Relaxed point defects in GaZn2NO2 (Cmc21)

Each is one defect in a periodic cell, named by the atoms that it adds and removes. Nearby atoms may have rearranged, and its site needn't be the most stable one. Unless it was free, the lattice is the bulk crystal's, which may come from another functional.

One O vacancy (Ga12N12O23Zn24, charge +2), relaxed in r2SCAN:
71
Lattice="-9.6126 0 0 -4.8063 -8.3797 0 0 0 10.4171" pbc="T T T"
Zn -8.017 -0.923 0.013
Zn -1.579 -0.924 0.011
N -9.615 -3.796 1.899
N -6.403 -3.785 1.892
N -3.214 -3.786 1.889
O -11.229 -6.466 1.996
O -8.005 -6.468 1.995
O -4.812 -6.431 1.998
O -7.997 -0.881 2.006
O -1.615 -0.883 2.003
Ga -11.217 -4.609 2.581
Ga -8.012 -4.61 2.578
Ga -4.808 -4.601 2.594
Zn -9.613 -1.928 2.565
Zn -12.853 -7.419 2.656
Zn -6.385 -7.422 2.657
Zn -6.696 -2.08 2.711
Zn -2.92 -2.079 2.706
Zn -9.618 -7.108 2.784
N -11.213 -4.597 4.495
N -8.007 -4.598 4.492
N -4.805 -4.584 4.501
O -12.818 -7.472 4.616
O -9.612 -7.508 4.633
O -6.405 -7.473 4.616
O -9.602 -1.935 4.577
O -6.399 -1.924 4.62
O -3.196 -1.925 4.62
Zn -11.244 -6.448 5.222
Zn -7.978 -6.448 5.22
Zn -4.805 -6.444 5.196
Ga -9.608 -3.779 5.187
Ga -6.402 -3.805 5.209
Ga -3.205 -3.805 5.208
Zn -4.796 -0.963 5.306
Zn -8.031 -0.923 5.26
Zn -1.558 -0.925 5.259
N -9.615 -3.794 7.103
N -6.414 -3.808 7.113
N -3.203 -3.809 7.112
O -11.229 -6.451 7.22
O -8.012 -6.454 7.218
O -4.814 -6.447 7.21
O -8.028 -0.897 7.219
O -1.585 -0.9 7.218
O -4.806 -0.91 7.292
Zn -6.465 -1.952 7.734
Zn -3.151 -1.952 7.732
Zn -12.839 -7.435 7.849
Zn -9.621 -7.395 7.815
Zn -6.404 -7.438 7.847
Ga -11.209 -4.603 7.799
Ga -8.02 -4.605 7.798
Ga -4.809 -4.609 7.797
Zn -9.613 -1.941 7.801
N -11.211 -4.586 9.719
N -8.009 -4.587 9.717
N -4.806 -4.575 9.715
O -12.821 -7.466 9.827
O -9.614 -7.462 9.843
O -6.405 -7.467 9.825
O -9.605 -1.929 9.826
O -6.428 -1.931 9.803
O -3.17 -1.934 9.804
Zn -4.798 -0.961 9.93
Zn -11.232 -6.445 10.373
Zn -7.991 -6.446 10.373
Zn -4.807 -6.439 10.386
Ga -9.608 -3.774 10.389
Ga -6.407 -3.777 10.381
Ga -3.201 -3.779 10.379

One N vacancy (Ga12N11O24Zn24, charge +3), loosely relaxed in r2SCAN:
71
Lattice="-9.6126 0 0 -4.8063 -8.3797 0 0 0 10.4171" pbc="T T T"
Zn -4.801 -0.939 0.025
N -6.406 -3.777 1.883
N -3.209 -3.775 1.886
O -4.812 -6.452 2.015
O -11.19 -6.449 1.998
O -8.045 -6.449 1.997
O -8.002 -0.936 1.985
O -4.808 -0.917 2.004
O -1.618 -0.934 1.987
Zn -12.822 -7.461 2.618
Zn -6.415 -7.46 2.62
Ga -4.808 -4.611 2.593
Zn -6.391 -1.923 2.604
Zn -3.231 -1.921 2.606
Zn -9.619 -7.488 2.675
Ga -11.546 -4.801 2.734
Ga -7.681 -4.802 2.733
Zn -9.617 -1.486 2.799
N -11.211 -4.595 4.534
N -8.008 -4.596 4.534
N -4.801 -4.579 4.501
O -12.818 -7.472 4.582
O -9.611 -7.471 4.627
O -6.405 -7.47 4.583
O -6.404 -1.928 4.601
O -3.196 -1.925 4.604
O -9.606 -1.929 4.657
Zn -11.212 -6.497 5.232
Zn -8.01 -6.497 5.234
Zn -4.803 -6.448 5.195
Ga -9.608 -3.772 5.214
Ga -6.376 -3.742 5.224
Ga -3.228 -3.739 5.226
Zn -7.952 -0.911 5.285
Zn -4.801 -0.938 5.259
Zn -1.643 -0.909 5.285
N -9.614 -3.802 7.145
N -6.401 -3.796 7.121
N -3.215 -3.795 7.123
O -11.223 -6.473 7.224
O -8.012 -6.473 7.226
O -4.812 -6.458 7.208
O -7.996 -0.903 7.234
O -4.809 -0.919 7.219
O -1.62 -0.902 7.235
Ga -11.251 -4.643 7.744
Ga -7.977 -4.644 7.744
Zn -9.615 -1.882 7.703
Zn -9.62 -7.468 7.849
Ga -4.808 -4.625 7.8
Zn -6.399 -1.932 7.801
Zn -3.221 -1.931 7.802
Zn -12.839 -7.442 7.865
Zn -6.399 -7.443 7.866
N -11.232 -4.597 9.714
N -7.99 -4.6 9.714
N -4.804 -4.59 9.72
O -12.815 -7.46 9.844
O -9.612 -7.475 9.825
O -6.408 -7.46 9.845
O -9.61 -1.903 9.818
O -6.401 -1.936 9.822
O -3.201 -1.935 9.822
Ga -9.609 -3.737 9.903
Zn -11.2 -6.468 10.364
Zn -8.022 -6.469 10.363
Zn -4.804 -6.447 10.392
Ga -6.391 -3.762 10.372
Ga -3.217 -3.76 10.374
Zn -7.978 -0.928 10.41
Zn -1.624 -0.927 10.412

One N vacancy (Ga12N11O24Zn24, charge +1), loosely relaxed in r2SCAN:
71
Lattice="-9.6126 0 0 -4.8063 -8.3797 0 0 0 10.4171" pbc="T T T"
Zn -7.989 -0.937 0.028
Zn -4.799 -0.934 0.026
Zn -1.612 -0.932 0.031
N -6.41 -3.78 1.891
N -3.204 -3.781 1.893
O -4.808 -6.46 2.006
O -11.203 -6.433 2.005
O -8.026 -6.434 2.005
O -8.028 -0.942 2.016
O -4.805 -0.903 2.008
O -1.585 -0.942 2.016
Zn -12.819 -7.453 2.635
Zn -6.409 -7.454 2.637
Ga -11.239 -4.607 2.586
Ga -7.98 -4.614 2.59
Ga -4.808 -4.621 2.592
Zn -9.612 -1.946 2.584
Zn -6.394 -1.926 2.599
Zn -3.216 -1.926 2.598
Zn -9.614 -7.45 2.652
N -11.2 -4.577 4.49
N -8.024 -4.578 4.493
N -4.807 -4.586 4.505
O -12.815 -7.474 4.609
O -9.613 -7.468 4.622
O -6.411 -7.473 4.61
O -9.609 -1.947 4.573
O -6.407 -1.926 4.613
O -3.199 -1.925 4.612
Zn -11.214 -6.448 5.191
Zn -8.009 -6.449 5.192
Zn -4.805 -6.449 5.19
Ga -9.611 -3.773 5.214
Ga -6.406 -3.769 5.194
Ga -3.205 -3.768 5.187
Zn -8.008 -0.937 5.25
Zn -1.595 -0.937 5.249
Zn -4.801 -0.935 5.253
N -9.617 -3.79 7.123
N -6.417 -3.801 7.115
N -3.201 -3.799 7.107
O -4.812 -6.458 7.213
O -11.22 -6.447 7.221
O -8.016 -6.446 7.221
O -8.021 -0.914 7.226
O -4.809 -0.911 7.225
O -1.596 -0.914 7.225
Zn -12.824 -7.446 7.842
Zn -9.619 -7.447 7.84
Zn -6.414 -7.445 7.842
Ga -11.216 -4.604 7.799
Ga -8.02 -4.604 7.801
Ga -4.808 -4.612 7.785
Zn -9.616 -1.933 7.808
Zn -6.41 -1.934 7.785
Zn -3.208 -1.934 7.785
N -11.209 -4.585 9.742
N -8.015 -4.581 9.747
N -4.805 -4.588 9.709
O -12.817 -7.476 9.828
O -9.61 -7.469 9.822
O -6.406 -7.473 9.828
O -6.401 -1.927 9.814
O -3.2 -1.927 9.814
O -9.61 -1.945 9.87
Zn -11.214 -6.463 10.383
Zn -8.006 -6.46 10.386
Zn -4.803 -6.447 10.391
Ga -9.613 -3.777 10.412
Ga -6.395 -3.764 10.387
Ga -3.214 -3.765 10.387

One N vacancy (Ga12N11O24Zn24, charge -1), loosely relaxed in r2SCAN:
71
Lattice="-9.6126 0 0 -4.8063 -8.3797 0 0 0 10.4171" pbc="T T T"
Ga -6.421 -3.763 0.009
Ga -3.209 -3.759 0
Ga -9.648 -3.645 0.04
Zn -7.996 -0.908 0.025
Zn -4.802 -0.927 0.035
Zn -1.616 -0.907 0.031
N -6.442 -3.819 1.933
N -3.181 -3.812 1.924
O -11.2 -6.455 2
O -8.011 -6.476 2
O -4.799 -6.465 2.006
O -8.03 -0.959 2.011
O -1.589 -0.955 2.01
O -4.817 -0.93 2.016
Zn -9.623 -2.065 2.445
Zn -12.818 -7.471 2.622
Zn -9.604 -7.465 2.649
Zn -6.4 -7.474 2.63
Ga -8.057 -4.66 2.625
Ga -11.164 -4.626 2.6
Ga -4.808 -4.633 2.606
Zn -6.408 -1.948 2.602
Zn -3.21 -1.936 2.593
N -11.2 -4.588 4.516
N -7.999 -4.605 4.541
N -4.8 -4.589 4.522
O -9.6 -1.986 4.486
O -12.81 -7.475 4.597
O -9.606 -7.478 4.628
O -6.396 -7.479 4.608
O -6.399 -1.947 4.618
O -3.205 -1.941 4.611
Zn -11.208 -6.462 5.193
Zn -7.996 -6.476 5.216
Zn -4.797 -6.458 5.193
Ga -9.598 -3.785 5.209
Ga -6.399 -3.781 5.226
Ga -3.197 -3.776 5.201
Zn -8.022 -0.954 5.191
Zn -1.573 -0.962 5.186
Zn -4.8 -0.945 5.255
N -9.616 -3.769 7.119
N -6.42 -3.794 7.15
N -3.201 -3.794 7.125
O -11.213 -6.433 7.221
O -8.018 -6.429 7.247
O -4.806 -6.442 7.219
O -8.002 -0.898 7.169
O -4.808 -0.911 7.229
O -1.608 -0.9 7.163
Zn -12.818 -7.444 7.834
Zn -9.617 -7.445 7.844
Zn -6.411 -7.448 7.834
Ga -11.207 -4.589 7.812
Ga -8.036 -4.586 7.836
Ga -4.807 -4.601 7.812
Zn -9.616 -1.892 7.766
Zn -6.417 -1.919 7.8
Zn -3.196 -1.92 7.79
N -11.206 -4.555 9.747
N -4.816 -4.571 9.736
O -9.616 -7.465 9.823
O -12.809 -7.445 9.819
O -6.421 -7.445 9.814
N -8.06 -4.537 9.774
O -6.408 -1.925 9.83
O -3.207 -1.925 9.818
O -9.611 -1.841 9.767
Zn -11.204 -6.435 10.384
Zn -8.02 -6.434 10.392
Zn -4.809 -6.445 10.395

One N vacancy (Ga12N11O24Zn24, charge +2, atomic moments summing to 0.6 μB), loosely relaxed in r2SCAN:
71
Lattice="-9.6126 0 0 -4.8063 -8.3797 0 0 0 10.4171" pbc="T T T"
Zn -7.982 -0.933 0.014
Zn -4.801 -0.936 0.025
Zn -1.62 -0.93 0.016
N -6.403 -3.779 1.885
N -3.212 -3.778 1.886
O -4.809 -6.46 2.008
O -11.199 -6.447 2.002
O -8.031 -6.448 2.001
O -8.005 -0.928 2.002
O -4.808 -0.909 2.005
O -1.613 -0.928 2.002
Zn -12.817 -7.445 2.635
Zn -6.411 -7.446 2.636
Ga -11.358 -4.684 2.637
Ga -7.862 -4.69 2.64
Ga -4.807 -4.625 2.596
Zn -6.389 -1.927 2.602
Zn -3.23 -1.927 2.602
Zn -9.616 -7.468 2.663
Zn -9.615 -1.678 2.706
N -11.203 -4.582 4.508
N -8.018 -4.584 4.509
N -4.805 -4.584 4.503
O -12.816 -7.473 4.601
O -9.612 -7.469 4.624
O -6.407 -7.473 4.601
O -9.607 -1.936 4.624
O -6.405 -1.927 4.608
O -3.197 -1.924 4.609
Zn -11.213 -6.466 5.202
Zn -8.008 -6.468 5.204
Zn -4.803 -6.449 5.193
Ga -9.609 -3.774 5.216
Ga -6.391 -3.758 5.202
Ga -3.215 -3.755 5.198
Zn -7.979 -0.924 5.269
Zn -4.801 -0.935 5.256
Zn -1.618 -0.924 5.27
N -9.616 -3.795 7.134
N -6.413 -3.799 7.115
N -3.206 -3.799 7.112
O -11.221 -6.457 7.217
O -8.015 -6.458 7.218
O -4.811 -6.459 7.21
O -8.012 -0.913 7.233
O -4.809 -0.916 7.223
O -1.606 -0.912 7.233
Zn -9.619 -7.456 7.841
Zn -12.828 -7.444 7.847
Zn -6.408 -7.445 7.847
Ga -11.229 -4.622 7.774
Ga -8.003 -4.623 7.774
Ga -4.808 -4.619 7.788
Zn -9.616 -1.914 7.772
Zn -6.405 -1.934 7.794
Zn -3.215 -1.934 7.793
N -11.227 -4.6 9.732
N -7.998 -4.601 9.733
N -4.806 -4.592 9.71
O -12.819 -7.473 9.83
O -9.611 -7.473 9.821
O -6.404 -7.472 9.83
O -6.402 -1.933 9.818
O -3.201 -1.932 9.818
O -9.61 -1.935 9.862
Ga -9.612 -3.773 10.178
Zn -11.212 -6.478 10.38
Zn -8.01 -6.478 10.379
Zn -4.804 -6.45 10.39
Ga -6.39 -3.764 10.38
Ga -3.221 -3.762 10.38

One Zn vacancy (Ga12N12O24Zn23, charge -2), loosely relaxed in r2SCAN:
71
Lattice="-9.6126 0 0 -4.8063 -8.3797 0 0 0 10.4171" pbc="T T T"
Zn -7.936 -0.944 0.021
Zn -1.666 -0.938 0.019
N -9.617 -3.795 1.901
N -6.416 -3.799 1.89
N -3.206 -3.8 1.888
O -11.233 -6.437 2.021
O -8.005 -6.437 2.018
O -4.811 -6.445 2.022
O -8.027 -0.899 2.013
O -1.589 -0.896 2.012
O -4.807 -0.911 2.392
Zn -6.397 -1.926 2.519
Zn -3.218 -1.925 2.516
Zn -12.816 -7.444 2.635
Zn -9.619 -7.434 2.588
Zn -6.422 -7.44 2.633
Ga -11.225 -4.598 2.579
Ga -8.01 -4.598 2.579
Ga -4.811 -4.587 2.575
Zn -9.616 -1.93 2.563
N -11.214 -4.581 4.502
N -8.012 -4.581 4.503
N -4.805 -4.578 4.5
O -12.821 -7.468 4.62
O -6.402 -7.465 4.618
O -9.611 -7.409 4.625
O -9.609 -1.927 4.6
O -6.444 -1.946 4.611
O -3.156 -1.945 4.609
Zn -4.799 -0.925 5.09
Zn -11.209 -6.44 5.2
Zn -8.012 -6.439 5.2
Zn -4.804 -6.437 5.191
Ga -9.612 -3.771 5.192
Ga -6.411 -3.766 5.191
Ga -3.198 -3.764 5.191
Zn -8.003 -0.94 5.253
Zn -1.598 -0.937 5.252
N -9.617 -3.793 7.112
N -6.413 -3.802 7.103
N -3.208 -3.801 7.103
O -4.808 -0.912 7.1
O -11.222 -6.461 7.213
O -8.014 -6.46 7.213
O -4.81 -6.456 7.213
O -8.02 -0.907 7.216
O -1.596 -0.903 7.216
Ga -11.222 -4.614 7.805
Ga -8.012 -4.614 7.804
Ga -4.81 -4.6 7.799
Zn -9.617 -1.93 7.827
Zn -6.37 -1.919 7.825
Zn -3.249 -1.916 7.824
Zn -9.622 -7.522 7.917
Zn -12.815 -7.449 7.86
Zn -6.422 -7.446 7.86
N -11.215 -4.604 9.718
N -8.011 -4.602 9.718
N -4.807 -4.591 9.712
O -12.833 -7.464 9.832
O -6.389 -7.459 9.832
O -9.608 -7.407 9.815
O -6.502 -1.991 9.754
O -3.096 -1.989 9.75
O -9.608 -1.919 9.835
Zn -11.176 -6.483 10.383
Zn -8.045 -6.479 10.381
Zn -4.803 -6.436 10.402
Ga -9.613 -3.774 10.386
Ga -6.407 -3.735 10.374
Ga -3.204 -3.733 10.371

One Zn vacancy (Ga12N12O24Zn23, charge -1, atomic moments summing to 0.9 μB), relaxed in r2SCAN:
71
Lattice="-9.6126 0 0 -4.8063 -8.3797 0 0 0 10.4171" pbc="T T T"
Zn -7.974 -0.946 0.028
Zn -1.672 -0.949 0.028
N -9.614 -3.796 1.901
N -6.412 -3.799 1.896
N -3.205 -3.798 1.894
O -11.227 -6.439 2.008
O -7.999 -6.439 2.005
O -4.808 -6.448 2.017
O -8.026 -0.904 2.01
O -1.588 -0.903 2.012
O -4.81 -0.905 2.36
Zn -6.397 -1.921 2.528
Zn -3.222 -1.921 2.523
Zn -12.814 -7.447 2.637
Zn -9.619 -7.43 2.606
Zn -6.413 -7.448 2.638
Ga -11.223 -4.599 2.586
Ga -8.01 -4.598 2.589
Ga -4.804 -4.595 2.586
Zn -9.616 -1.93 2.579
N -11.214 -4.582 4.507
N -8.01 -4.584 4.508
N -4.806 -4.58 4.507
O -12.818 -7.468 4.618
O -6.401 -7.467 4.619
O -9.608 -7.412 4.633
O -9.608 -1.928 4.609
O -6.441 -1.945 4.615
O -3.162 -1.943 4.611
Zn -4.8 -0.927 5.09
Zn -11.213 -6.441 5.196
Zn -8.006 -6.442 5.194
Zn -4.802 -6.44 5.188
Ga -9.612 -3.771 5.192
Ga -6.41 -3.765 5.191
Ga -3.2 -3.762 5.192
Zn -1.6 -0.939 5.25
Zn -8.004 -0.938 5.251
N -9.617 -3.796 7.116
N -6.414 -3.803 7.11
N -3.209 -3.801 7.108
O -4.815 -0.911 7.114
O -11.22 -6.46 7.217
O -8.008 -6.461 7.218
O -4.808 -6.457 7.216
O -8.02 -0.91 7.22
O -1.601 -0.909 7.218
Zn -12.816 -7.451 7.848
Ga -11.223 -4.615 7.8
Ga -8.015 -4.616 7.791
Ga -4.808 -4.606 7.797
Zn -9.619 -1.931 7.812
Zn -6.377 -1.919 7.8
Zn -3.243 -1.919 7.821
Zn -9.61 -7.506 7.861
Zn -6.409 -7.454 7.85
N -11.217 -4.601 9.719
N -8.01 -4.612 9.718
N -4.803 -4.596 9.714
O -6.55 -2.012 9.739
O -12.821 -7.467 9.83
O -6.387 -7.466 9.83
O -9.598 -7.312 9.774
O -3.118 -1.979 9.755
O -9.618 -1.927 9.83
Zn -11.206 -6.47 10.39
Zn -7.999 -6.484 10.4
Zn -4.798 -6.442 10.406
Ga -9.617 -3.766 10.397
Ga -6.382 -3.743 10.397
Ga -3.207 -3.721 10.384

One Ga vacancy (Ga11N12O24Zn24, charge -3), loosely relaxed in r2SCAN:
71
Lattice="-9.6126 0 0 -4.8063 -8.3797 0 0 0 10.4171" pbc="T T T"
Zn -8.025 -0.971 0.035
Zn -4.796 -0.962 0.042
Zn -1.567 -0.978 0.036
N -6.406 -3.798 1.896
N -3.214 -3.801 1.9
O -11.221 -6.47 2.023
O -8.019 -6.471 2.023
O -4.814 -6.453 2.009
N -9.616 -3.79 2.021
O -7.996 -0.891 2.036
O -4.806 -0.917 2.03
O -1.617 -0.894 2.035
Ga -11.179 -4.585 2.541
Ga -8.05 -4.584 2.538
Zn -9.612 -1.968 2.502
Zn -12.824 -7.43 2.627
Zn -9.621 -7.438 2.627
Zn -6.419 -7.431 2.625
Ga -4.812 -4.601 2.565
Zn -3.192 -1.951 2.569
Zn -6.423 -1.949 2.568
N -11.239 -4.609 4.499
N -7.984 -4.607 4.497
N -4.804 -4.599 4.493
O -12.825 -7.477 4.615
O -9.613 -7.488 4.613
O -6.4 -7.479 4.614
O -9.605 -1.916 4.615
O -6.4 -1.926 4.6
O -3.201 -1.928 4.602
Ga -9.61 -3.789 5.135
Zn -11.216 -6.447 5.191
Zn -8.007 -6.446 5.189
Zn -4.807 -6.45 5.209
Ga -6.405 -3.786 5.181
Ga -3.201 -3.787 5.185
Zn -8.014 -0.948 5.254
Zn -4.799 -0.95 5.253
Zn -1.583 -0.95 5.253
N -9.612 -3.813 7.055
N -6.399 -3.784 7.083
N -3.218 -3.787 7.088
O -11.221 -6.488 7.186
O -8.019 -6.489 7.184
O -4.812 -6.464 7.232
O -7.995 -0.899 7.209
O -4.806 -0.913 7.223
O -1.615 -0.901 7.208
Ga -11.205 -4.601 7.828
Ga -8.02 -4.602 7.829
Ga -4.81 -4.594 7.814
Zn -6.423 -1.943 7.809
Zn -3.191 -1.944 7.809
Zn -12.812 -7.451 7.917
Zn -6.431 -7.45 7.916
Zn -9.621 -7.437 7.865
Zn -9.614 -2.007 7.864
N -11.298 -4.637 9.657
N -7.914 -4.642 9.655
N -4.803 -4.568 9.722
O -9.601 -1.661 9.715
O -9.616 -7.509 9.835
O -6.387 -1.921 9.821
O -3.209 -1.923 9.82
O -12.789 -7.46 9.877
O -6.439 -7.465 9.875
Zn -11.162 -6.37 10.391
Zn -8.069 -6.371 10.391
Zn -4.811 -6.444 10.363
Ga -6.452 -3.803 10.373
Ga -3.152 -3.805 10.377

One Ga vacancy (Ga11N12O24Zn24, charge -2, atomic moments summing to 0.7 μB), loosely relaxed in r2SCAN:
71
Lattice="-9.6126 0 0 -4.8063 -8.3797 0 0 0 10.4171" pbc="T T T"
Zn -8.036 -0.965 0.035
Zn -1.563 -0.971 0.036
Zn -4.799 -0.944 0.047
N -6.406 -3.797 1.913
N -3.208 -3.798 1.909
O -11.221 -6.474 2.02
O -8.01 -6.471 2.023
O -4.811 -6.451 2.014
N -9.613 -3.808 1.977
O -7.997 -0.897 2.029
O -4.806 -0.915 2.028
O -1.613 -0.9 2.029
Ga -11.175 -4.593 2.547
Zn -9.611 -1.982 2.487
Zn -12.824 -7.439 2.633
Zn -9.617 -7.439 2.635
Zn -6.411 -7.442 2.634
Ga -8.053 -4.59 2.551
Ga -4.807 -4.604 2.58
Zn -6.422 -1.94 2.583
Zn -3.192 -1.942 2.581
N -11.236 -4.602 4.501
N -7.986 -4.603 4.505
N -4.806 -4.596 4.503
O -12.823 -7.475 4.618
O -9.611 -7.482 4.618
O -6.4 -7.477 4.618
O -9.604 -1.921 4.599
O -6.398 -1.927 4.61
O -3.202 -1.926 4.608
Ga -9.61 -3.78 5.134
Zn -4.805 -6.451 5.208
Zn -11.217 -6.447 5.186
Zn -8.004 -6.448 5.187
Ga -6.406 -3.78 5.186
Ga -3.203 -3.78 5.181
Zn -1.578 -0.95 5.242
Zn -8.017 -0.948 5.245
Zn -4.799 -0.945 5.252
N -9.62 -3.801 7.064
N -6.401 -3.787 7.098
N -3.222 -3.786 7.091
O -11.222 -6.475 7.194
O -8.017 -6.472 7.198
O -4.813 -6.465 7.235
O -7.995 -0.9 7.203
O -4.807 -0.913 7.225
O -1.62 -0.901 7.201
Ga -11.213 -4.599 7.786
Ga -8.028 -4.596 7.786
Ga -4.81 -4.603 7.806
Zn -9.617 -1.978 7.847
Zn -6.422 -1.935 7.805
Zn -3.195 -1.936 7.804
Zn -12.816 -7.458 7.902
Zn -6.427 -7.458 7.903
Zn -9.621 -7.44 7.851
N -11.359 -4.676 9.639
N -7.863 -4.672 9.642
N -4.808 -4.584 9.723
O -9.604 -1.684 9.712
O -9.612 -7.492 9.826
O -6.39 -1.917 9.824
O -3.213 -1.92 9.822
O -12.785 -7.452 9.868
O -6.437 -7.456 9.867
Zn -4.807 -6.458 10.383
Zn -11.168 -6.406 10.411
Zn -8.052 -6.409 10.412
Ga -6.43 -3.762 10.41
Ga -3.177 -3.766 10.406

One interstitial O atom (Ga12N12O25Zn24, charge -2), loosely relaxed in r2SCAN:
73
Lattice="-9.6126 0 0 -4.8063 -8.3797 0 0 0 10.4171" pbc="T T T"
Ga -3.203 -3.812 0.009
Zn -11.16 -6.442 0.062
Zn -4.859 -6.443 0.061
N -9.615 -3.844 1.88
N -6.415 -3.841 1.876
N -3.209 -3.797 1.933
O -8.014 -0.9 1.883
O -4.759 -0.874 1.949
O -1.657 -0.873 1.943
O -8.017 -6.474 2.001
O -11.192 -6.438 2.08
O -4.846 -6.437 2.079
Zn -9.637 -1.934 2.383
Zn -6.395 -1.934 2.387
Zn -12.826 -7.454 2.54
Ga -8.014 -4.616 2.59
Ga -4.83 -4.576 2.649
Zn -3.208 -1.926 2.597
Zn -9.605 -7.457 2.677
Zn -6.432 -7.458 2.679
Ga -11.202 -4.577 2.651
O -9.786 -1.871 4.328
O -6.227 -1.873 4.332
N -8.011 -4.595 4.48
O -12.817 -7.43 4.562
O -9.607 -7.441 4.648
O -6.414 -7.443 4.649
N -11.176 -4.521 4.557
N -4.846 -4.521 4.556
O -3.199 -1.91 4.615
Zn -8.006 -0.918 4.903
Zn -11.207 -6.389 5.185
Zn -8.01 -6.399 5.209
Zn -4.814 -6.39 5.185
Ga -3.204 -3.76 5.206
Zn -4.805 -0.925 5.227
Zn -1.591 -0.926 5.23
Ga -9.492 -3.591 5.251
Ga -6.527 -3.591 5.251
O -8.01 -2.334 6.084
N -3.21 -3.835 7.127
O -11.245 -6.503 7.213
O -8.016 -6.531 7.229
O -4.787 -6.504 7.215
N -9.665 -3.925 7.173
N -6.364 -3.923 7.173
O -4.84 -0.969 7.202
O -1.568 -0.972 7.205
Zn -9.486 -1.998 7.71
Zn -6.532 -1.996 7.715
Zn -9.647 -7.5 7.825
Zn -6.387 -7.501 7.824
Ga -11.242 -4.658 7.816
Ga -8.013 -4.656 7.796
Ga -4.788 -4.659 7.817
Zn -3.206 -1.968 7.762
Zn -12.82 -7.344 8.014
O -8.013 -0.817 8.147
N -11.23 -4.628 9.733
N -8.012 -4.636 9.72
N -4.79 -4.629 9.734
O -9.612 -7.492 9.807
O -6.409 -7.492 9.806
O -3.199 -1.978 9.782
O -9.679 -2.016 9.878
O -6.328 -2.012 9.879
O -12.815 -7.332 10.045
Zn -8.006 -0.938 10.211
Zn -8.009 -6.485 10.398
Ga -9.619 -3.825 10.387
Ga -6.4 -3.824 10.383
Zn -4.783 -0.969 10.399
Zn -1.609 -0.971 10.393

One interstitial O atom (Ga12N12O25Zn24, charge -1, atomic moments summing to 0.9 μB), loosely relaxed in r2SCAN:
73
Lattice="-9.6126 0 0 -4.8063 -8.3797 0 0 0 10.4171" pbc="T T T"
Zn -11.154 -6.443 0.039
Zn -4.868 -6.442 0.04
Zn -4.774 -0.966 0.01
Zn -1.616 -0.969 0.002
N -9.615 -3.846 1.881
N -6.416 -3.846 1.876
N -3.211 -3.805 1.904
O -8.015 -0.92 1.914
O -11.186 -6.453 2.049
O -8.018 -6.466 2.01
O -4.851 -6.453 2.049
O -4.772 -0.893 1.983
O -1.643 -0.893 1.976
Zn -9.638 -1.952 2.42
Zn -6.393 -1.952 2.415
Zn -12.825 -7.446 2.503
Ga -11.214 -4.602 2.602
Ga -8.014 -4.612 2.591
Ga -4.82 -4.601 2.603
Zn -3.207 -1.943 2.594
Zn -9.605 -7.459 2.665
Zn -6.434 -7.461 2.664
O -9.71 -1.935 4.405
O -6.3 -1.938 4.401
O -12.818 -7.418 4.515
N -11.207 -4.573 4.515
N -8.012 -4.556 4.509
N -4.816 -4.573 4.515
O -9.605 -7.463 4.639
O -6.418 -7.465 4.638
O -3.199 -1.929 4.613
Zn -8.004 -0.899 4.853
Zn -11.212 -6.433 5.179
Zn -8.01 -6.412 5.198
Zn -4.81 -6.433 5.178
Ga -3.205 -3.779 5.189
Ga -9.598 -3.701 5.206
Ga -6.425 -3.699 5.206
Zn -4.817 -0.948 5.223
Zn -1.581 -0.949 5.227
O -8.005 -1.922 6.387
N -9.65 -3.882 7.122
N -6.376 -3.883 7.122
N -3.207 -3.832 7.109
O -11.238 -6.495 7.206
O -8.018 -6.506 7.214
O -4.796 -6.497 7.206
O -4.825 -0.951 7.2
O -1.582 -0.951 7.202
Zn -9.632 -7.485 7.83
Zn -6.405 -7.484 7.828
Ga -11.225 -4.643 7.795
Ga -8.012 -4.638 7.772
Ga -4.801 -4.645 7.793
Zn -9.553 -1.97 7.758
Zn -6.46 -1.972 7.767
Zn -3.205 -1.965 7.763
Zn -12.824 -7.301 8.012
O -8.006 -0.782 8.225
N -11.223 -4.627 9.709
N -8.012 -4.626 9.696
N -4.797 -4.625 9.709
O -9.606 -7.497 9.81
O -6.416 -7.497 9.81
O -3.199 -1.974 9.783
O -9.68 -2.007 9.879
O -6.327 -2.004 9.887
O -12.818 -7.353 10.04
Zn -8.006 -0.951 10.28
Zn -8.01 -6.473 10.395
Ga -9.617 -3.824 10.384
Ga -6.404 -3.824 10.381
Ga -3.202 -3.812 10.398
